Relaxed structures: I4/mcm Mo5Si3(101) on P21/c MoO2(100)

1 cell of Mo5Si3(101) on 2 of MoO2(100), with [1-1-1] along [011]; the film is strained by +4.3% and +1.0% in the plane and −1.9% along its normal. The learned potential PET-MAD placed the film on the substrate, for up to three pairs of terminations. DFT then relaxed up to 6 Å on each side of the interface, with the rest of the substrate held and the rest of the film rigid, and the same atoms of each slab alone.

The interface (54 Mo, 48 O and 18 Si atoms), relaxed in r2SCAN+rVV10:
120
Lattice="4.8651 5.6361 0 -4.8651 5.6361 0 0 0 40.32" pbc="T T F"
O 1.11 2.232 7.213
O -3.539 5.053 7.214
O 1.326 5.053 7.214
O 1.11 7.868 7.213
Mo 0.163 0.651 7.959
Mo -2.59 3.469 7.958
Mo 2.275 3.469 7.958
Mo 0.163 6.287 7.959
O -1.341 1.947 8.425
O -1.091 4.765 8.422
O 3.774 4.765 8.422
O -1.341 7.583 8.425
O 1.359 3.888 9.571
O -3.79 6.705 9.574
O 1.075 6.705 9.574
O 1.359 9.524 9.571
Mo -0.074 5.139 10.13
Mo -2.357 7.958 10.133
Mo 2.508 7.958 10.133
Mo -0.074 10.776 10.13
O -0.971 3.472 10.889
O -1.459 6.293 10.89
O 3.407 6.293 10.89
O -0.971 9.108 10.889
O 1.475 2.28 11.921
O -3.906 5.097 11.921
O 0.959 5.097 11.921
O 1.475 7.916 11.921
Mo 0.038 3.414 12.714
Mo -2.471 6.232 12.714
Mo 2.395 6.232 12.714
Mo 0.038 9.05 12.714
O -1.065 1.85 13.279
O -1.367 4.668 13.279
O 3.498 4.668 13.279
O -1.065 7.486 13.279
O 1.065 3.855 14.352
O -3.498 6.673 14.352
O 1.367 6.673 14.352
O 1.066 9.491 14.352
Mo -0.038 2.291 14.917
Mo -2.395 5.109 14.917
Mo 2.471 5.109 14.917
Mo -0.038 7.927 14.917
O -1.485 3.42 15.68
O -0.943 6.227 15.666
O 3.911 6.231 15.691
O -1.476 9.054 15.657
O 0.927 2.265 16.747
O 1.486 5.071 16.727
O 0.939 7.903 16.746
O -3.381 5.109 16.758
Mo -0.01 0.594 17.526
Mo -2.477 3.412 17.487
Mo 2.406 3.374 17.451
Mo 0.052 6.192 17.481
O -1.433 1.811 18.042
O -1.005 4.584 18.049
O 3.804 4.621 18.036
O -1.423 7.392 17.981
O 1.437 3.837 19.122
O 1.047 6.656 19.137
O 1.395 9.526 19.151
O -3.911 6.72 19.258
Mo 0.04 5.044 19.643
Mo -2.362 7.88 19.661
Mo 2.425 7.932 19.698
Mo -0.027 10.664 19.684
O -1.482 6.16 20.343
O -1.015 9.056 20.3
O -0.881 3.342 20.434
O 3.487 6.367 20.428
Mo 0.404 1.725 21.42
Si -2.129 6.234 21.957
Si 0.988 8.27 22.132
Mo 2.519 6.284 22.168
Mo -1.506 8.812 22.271
Mo -1.453 3.618 22.473
Si 1.022 4.192 22.53
Mo -4.307 5.055 22.911
Mo -0.121 6.381 23.635
Si -0.633 1.551 23.91
Mo 2.622 5.145 24.318
Si -2.238 5.175 24.322
Mo -3.04 7.721 24.251
Mo 1.92 8.167 24.524
Si -0.577 8.682 24.697
Mo -0.017 3.808 25.058
Mo -4.404 5.223 25.783
Si 1.005 6.025 26.13
Mo -1.445 6.564 26.374
Si -2.21 3.977 26.486
Mo 2.642 3.954 26.488
Mo 3.403 6.968 26.562
Si 0.985 1.882 26.828
Mo 0.458 8.318 27.215
Mo -0.026 4.083 27.883
Si -0.552 10.524 28.264
Mo -2.945 5.403 28.515
Si -2.218 2.765 28.592
Mo -2.204 8.431 28.617
Mo 1.903 5.819 28.717
Si -0.568 6.351 28.991
Mo -0.016 1.544 29.37
Mo 0.481 8.511 30
Si 0.989 3.721 30.399
Mo -1.5 4.227 30.561
Si 2.646 7.205 30.731
Mo -2.204 7.267 30.83
Mo 3.388 4.676 30.882
Si -3.833 5.237 30.945
Mo 0.468 6.006 31.567
Mo -0.08 1.771 32.134
Mo 1.947 8.746 32.547
Si -0.592 8.047 32.72
Mo 1.997 3.661 32.786
Mo -2.343 5.974 32.885
Si -0.581 4.13 33.04
Si 2.601 6.197 33.045
Mo -0.074 10.508 33.146

The strained slab of I4/mcm Mo5Si3(101) alone (30 Mo and 18 Si atoms), relaxed in r2SCAN+rVV10:
48
Lattice="4.8651 5.6361 0 -4.8651 5.6361 0 0 0 25.6" pbc="T T F"
Mo 0.347 1.741 7.16
Si -2.27 6.136 7.248
Si 0.955 8.126 7.256
Mo 2.752 6.28 7.376
Mo -1.585 8.7 7.524
Si 0.938 4.176 7.599
Mo -1.597 3.577 7.733
Mo 0.448 10.507 8.18
Mo -0.087 6.245 8.766
Si -0.693 1.382 9.372
Mo 2.557 5.006 9.443
Mo -3.036 7.63 9.422
Si -2.261 5.093 9.559
Mo 1.866 8.054 9.723
Si -0.614 8.582 9.904
Mo -0.066 3.715 10.276
Mo 0.409 10.733 10.982
Si 0.957 5.921 11.29
Mo -1.481 6.454 11.596
Si -2.253 3.87 11.694
Mo 2.589 3.858 11.685
Mo 3.319 6.849 11.828
Si 0.932 1.773 12.042
Mo 0.405 8.209 12.428
Mo -0.079 3.975 13.096
Si -0.605 10.416 13.478
Mo -2.997 5.295 13.729
Si -2.27 2.656 13.806
Mo -2.257 8.322 13.83
Mo 1.85 5.71 13.931
Si -0.62 6.243 14.205
Mo -0.069 1.436 14.583
Mo 0.428 8.403 15.214
Si 0.936 3.613 15.612
Mo -1.553 4.118 15.775
Si 2.593 7.097 15.944
Mo -2.257 7.159 16.043
Mo 3.335 4.567 16.095
Si -3.886 5.129 16.158
Mo 0.415 5.898 16.781
Mo -0.133 1.663 17.347
Mo 1.894 8.638 17.76
Si -0.645 7.939 17.933
Mo 1.944 3.552 17.999
Mo -2.396 5.866 18.098
Si -0.634 4.022 18.253
Si 2.548 6.088 18.259
Mo -0.127 10.4 18.36

The interface (54 Mo, 48 O and 18 Si atoms), relaxed in r2SCAN+rVV10:
120
Lattice="4.8651 5.6361 0 -4.8651 5.6361 0 0 0 40.32" pbc="T T F"
O 1.11 2.232 7.18
O -3.539 5.053 7.181
O 1.326 5.053 7.181
O 1.11 7.868 7.18
Mo 0.163 0.651 7.926
Mo -2.59 3.469 7.925
Mo 2.275 3.469 7.925
Mo 0.163 6.287 7.926
O -1.341 1.947 8.391
O -1.091 4.765 8.389
O 3.774 4.765 8.389
O -1.341 7.583 8.391
O 1.359 3.888 9.537
O -3.79 6.705 9.541
O 1.075 6.705 9.541
O 1.359 9.524 9.537
Mo -0.074 5.139 10.097
Mo -2.357 7.958 10.1
Mo 2.508 7.958 10.1
Mo -0.074 10.776 10.097
O -0.971 3.472 10.856
O -1.459 6.293 10.857
O 3.407 6.293 10.857
O -0.971 9.108 10.856
O 1.475 2.28 11.888
O -3.906 5.097 11.888
O 0.959 5.097 11.888
O 1.475 7.916 11.888
Mo 0.038 3.414 12.681
Mo -2.471 6.232 12.681
Mo 2.395 6.232 12.681
Mo 0.038 9.05 12.681
O -1.065 1.85 13.246
O -1.367 4.668 13.246
O 3.498 4.668 13.246
O -1.065 7.486 13.246
O 1.065 3.855 14.319
O -3.498 6.673 14.319
O 1.367 6.673 14.319
O 1.066 9.491 14.319
Mo -0.038 2.291 14.883
Mo -2.395 5.109 14.883
Mo 2.471 5.109 14.883
Mo -0.038 7.927 14.883
O -1.497 3.417 15.645
O -0.934 6.215 15.644
O 3.9 6.248 15.64
O -1.475 9.048 15.635
O 0.953 2.274 16.695
O -3.395 5.104 16.707
O 1.538 5.055 16.709
O 0.94 7.906 16.721
Mo 2.466 3.319 17.447
Mo 0.073 6.184 17.44
Mo -0.003 0.609 17.455
Mo -2.483 3.434 17.466
O -1.463 1.821 18.014
O -0.964 4.554 17.97
O 3.857 4.584 17.997
O -1.395 7.356 18.001
O 1.548 3.786 19.107
O -3.87 6.701 19.068
O 1.396 9.598 19.119
O 1.006 6.716 19.175
Mo 0.112 4.941 19.584
Mo -0.075 10.779 19.63
Mo 2.449 7.987 19.71
Mo -2.392 7.769 19.765
O -1.576 5.862 20.307
O 3.411 6.352 20.342
O -0.905 9.021 20.328
O -0.738 3.309 20.406
Mo -0.037 7.124 21.081
Mo 0.534 2.445 21.914
Mo -1.366 4.561 22.104
Si 1.312 8.919 22.22
Mo 2.843 6.831 22.257
Si -2.235 6.941 22.39
Mo -1.299 9.316 22.372
Si 1.178 4.861 22.518
Mo -4.243 5.542 23.093
Mo 0.119 6.952 23.796
Si -0.468 2.045 24.187
Mo 2.026 2.682 24.444
Mo 2.778 5.653 24.42
Si -2.073 5.694 24.468
Mo 2.129 8.735 24.621
Si -0.395 9.239 24.842
Mo 0.09 4.403 25.108
Mo -4.273 5.781 25.933
Si 1.175 6.577 26.258
Mo -1.297 7.112 26.506
Si -2.069 4.52 26.619
Mo 2.806 4.518 26.621
Mo -1.334 1.926 26.724
Si 1.139 2.441 26.971
Mo 0.612 8.877 27.358
Mo 0.128 4.643 28.026
Si 4.468 5.447 28.407
Si -2.064 3.328 28.73
Mo -2.794 5.964 28.662
Mo 2.81 3.359 28.752
Mo 2.066 6.379 28.857
Si -0.398 6.929 29.102
Mo 0.143 2.108 29.513
Mo 0.64 9.116 30.163
Si 1.148 4.296 30.551
Mo -1.336 4.78 30.689
Mo -2.018 7.795 30.931
Si 2.785 7.756 30.857
Mo 3.534 5.228 30.995
Si -3.699 5.781 31.268
Mo 0.598 6.604 31.691
Mo 0.075 2.344 32.154
Mo -2.64 3.678 32.67
Si -0.339 8.796 32.703
Mo 2.187 4.169 32.886
Mo -1.976 6.571 32.961
Si 2.817 6.706 33.081
Si -0.32 4.662 33.163

The strained slab of I4/mcm Mo5Si3(101) alone (30 Mo and 18 Si atoms), relaxed in r2SCAN+rVV10:
48
Lattice="4.8651 5.6361 0 -4.8651 5.6361 0 0 0 25.6" pbc="T T F"
Mo 0.088 6.923 6.948
Si 1.309 9.033 7.537
Si -2.272 6.812 7.599
Mo 0.551 2.646 7.707
Mo 2.908 7.09 7.836
Si 1.371 4.99 7.864
Mo -1.297 9.265 7.939
Mo -1.204 4.432 8.085
Mo -4.237 5.572 8.646
Mo 0.149 7 9.336
Si -0.464 2.022 9.852
Mo 2.124 2.627 9.885
Mo 2.772 5.694 9.927
Si -2.068 5.724 9.998
Mo 2.083 8.745 10.152
Si -0.389 9.314 10.357
Mo 0.131 4.407 10.643
Mo -4.239 5.761 11.465
Si 1.192 6.543 11.806
Si -2.058 4.505 12.15
Mo -1.29 7.075 12.06
Mo 2.817 4.503 12.151
Mo -1.323 1.911 12.255
Si 1.15 2.426 12.502
Mo 0.623 8.862 12.888
Mo 0.139 4.628 13.556
Si 4.479 5.432 13.938
Mo -2.783 5.949 14.192
Si -2.053 3.313 14.261
Mo 2.821 3.344 14.283
Mo 2.077 6.365 14.388
Si -0.387 6.914 14.633
Mo 0.155 2.093 15.044
Mo 0.651 9.101 15.694
Si 1.159 4.281 16.082
Mo -1.325 4.766 16.22
Si 2.796 7.741 16.388
Mo 3.545 5.213 16.526
Mo -2.006 7.78 16.462
Si -3.688 5.766 16.799
Mo 0.61 6.589 17.221
Mo 0.086 2.329 17.684
Mo -2.629 3.663 18.201
Si -0.328 8.782 18.233
Mo 2.198 4.154 18.417
Mo -1.965 6.556 18.492
Si 2.828 6.691 18.611
Si -0.309 4.647 18.694

The interface (54 Mo, 48 O and 18 Si atoms), relaxed in r2SCAN+rVV10:
120
Lattice="4.8651 5.6361 0 -4.8651 5.6361 0 0 0 40.32" pbc="T T F"
O 1.11 2.232 6.82
O -3.539 5.053 6.821
O 1.326 5.053 6.821
O 1.11 7.868 6.82
Mo 0.163 0.651 7.566
Mo -2.59 3.469 7.565
Mo 2.275 3.469 7.565
Mo 0.163 6.287 7.566
O -1.341 1.947 8.031
O -1.091 4.765 8.029
O 3.774 4.765 8.029
O -1.341 7.583 8.031
O 1.359 3.888 9.178
O -3.79 6.705 9.181
O 1.075 6.705 9.181
O 1.359 9.524 9.178
Mo -0.074 5.139 9.737
Mo -2.357 7.958 9.74
Mo 2.508 7.958 9.74
Mo -0.074 10.776 9.737
O -0.971 3.472 10.496
O -1.459 6.293 10.497
O 3.407 6.293 10.497
O -0.971 9.108 10.496
O 1.475 2.28 11.528
O -3.906 5.097 11.528
O 0.959 5.097 11.528
O 1.475 7.916 11.528
Mo 0.038 3.414 12.321
Mo -2.471 6.232 12.321
Mo 2.395 6.232 12.321
Mo 0.038 9.05 12.321
O -1.065 1.85 12.886
O -1.367 4.668 12.886
O 3.498 4.668 12.886
O -1.065 7.486 12.886
O 1.065 3.855 13.959
O -3.498 6.673 13.959
O 1.367 6.673 13.959
O 1.066 9.491 13.959
Mo -0.038 2.291 14.524
Mo -2.395 5.109 14.524
Mo 2.471 5.109 14.524
Mo -0.038 7.927 14.524
O -1.466 3.434 15.29
O -0.971 6.25 15.279
O 3.899 6.249 15.3
O -1.465 9.07 15.302
O 0.981 2.245 16.343
O -3.414 5.061 16.332
O 1.462 5.056 16.336
O 0.98 7.877 16.32
Mo 0.043 0.579 17.11
Mo -2.485 3.388 17.094
Mo 2.399 3.417 17.116
Mo 0.036 6.217 17.072
O -1.337 1.863 17.661
O -1.107 4.683 17.657
O 3.803 4.669 17.687
O -1.336 7.501 17.671
O -3.733 6.609 18.739
O 1.112 6.602 18.692
O 1.315 9.396 18.728
O 1.314 3.798 18.768
Mo -0.059 5.092 19.237
Mo 2.441 7.838 19.281
Mo -2.403 7.879 19.256
Mo 0.024 10.712 19.328
O -1.077 3.533 19.926
O 3.5 6.316 19.955
O -1.214 6.451 20.024
O -1.179 9.244 20.134
Si -3.494 5.41 21.725
Mo -1.752 3.632 21.773
Si -1.636 9.088 21.769
Mo 3.893 6.202 21.882
Mo -1.117 6.472 22.1
Si 1.404 7.123 22.164
Mo 1.085 2.163 22.657
Mo 0.419 9.205 23.344
Si -0.073 4.357 23.552
Mo 2.413 4.915 23.783
Mo -1.72 2.346 23.919
Si -1.705 7.985 24.027
Mo -2.435 5.348 24.169
Si -0.065 0.236 24.364
Mo 0.472 6.621 24.675
Mo 0.954 2.416 25.417
Si 1.512 8.844 25.757
Mo -0.94 9.394 26.017
Si -1.711 6.799 26.142
Mo 3.148 6.808 26.107
Mo -0.962 4.195 26.201
Si 1.529 4.728 26.441
Mo -3.909 5.504 26.855
Mo 0.472 6.906 27.523
Si -0.053 2.074 27.905
Mo -2.446 8.225 28.156
Si -1.711 5.628 28.258
Mo 3.149 5.629 28.256
Mo -2.453 3.029 28.36
Si -0.085 9.203 28.559
Mo 0.477 4.359 28.996
Mo -3.898 5.697 29.639
Si 1.49 6.504 30.045
Mo -1.001 7.06 30.244
Si -1.708 4.428 30.39
Mo 3.153 4.418 30.443
Mo -1.014 1.874 30.522
Si 1.507 2.396 30.621
Mo 0.943 8.826 31.094
Mo 0.469 4.559 31.771
Mo -2.51 5.914 32.246
Si -0.194 10.992 32.278
Mo 2.431 6.577 32.484
Mo -1.735 8.76 32.549
Si -1.657 3.413 32.722
Si -0.136 6.797 32.847
Mo 0.497 2.072 32.878
Mo 0.85 9.009 33.501

The strained slab of I4/mcm Mo5Si3(101) alone (30 Mo and 18 Si atoms), relaxed in r2SCAN+rVV10:
48
Lattice="4.8651 5.6361 0 -4.8651 5.6361 0 0 0 25.6" pbc="T T F"
Si -3.521 5.496 6.882
Si -1.799 9.108 6.986
Mo -1.82 3.617 7.08
Mo 3.741 5.994 7.185
Si 1.354 6.95 7.335
Mo -1.188 6.483 7.394
Mo 1.017 2.151 7.92
Mo 0.456 9.171 8.388
Si -0.12 4.334 8.751
Mo -1.817 2.328 9.058
Mo 2.35 4.916 9.077
Si -1.729 8.03 9.201
Mo -2.489 5.348 9.367
Si -0.103 0.213 9.525
Mo 0.403 6.607 9.845
Mo 0.908 2.392 10.592
Si 1.468 8.826 10.934
Mo -0.971 9.369 11.203
Si -1.759 6.786 11.329
Mo 3.105 6.779 11.298
Mo -1.01 4.17 11.391
Si 1.475 4.705 11.66
Mo -3.958 5.489 12.045
Mo 0.423 6.891 12.713
Si -0.102 2.059 13.095
Mo -2.495 8.21 13.346
Si -1.76 5.614 13.447
Mo 3.099 5.614 13.446
Mo -2.502 3.014 13.55
Si -0.134 9.188 13.749
Mo 0.428 4.344 14.186
Mo -3.947 5.682 14.829
Si 1.441 6.489 15.235
Mo -1.05 7.045 15.434
Si -1.757 4.413 15.58
Mo 3.104 4.403 15.633
Mo -1.063 1.859 15.712
Si 1.458 2.381 15.811
Mo 0.894 8.811 16.284
Mo 0.42 4.544 16.961
Mo -2.559 5.899 17.436
Si -0.243 10.977 17.468
Mo 2.382 6.562 17.674
Mo -1.784 8.745 17.739
Si -1.706 3.398 17.912
Si -0.185 6.782 18.037
Mo 0.448 2.057 18.068
Mo 0.801 8.994 18.691
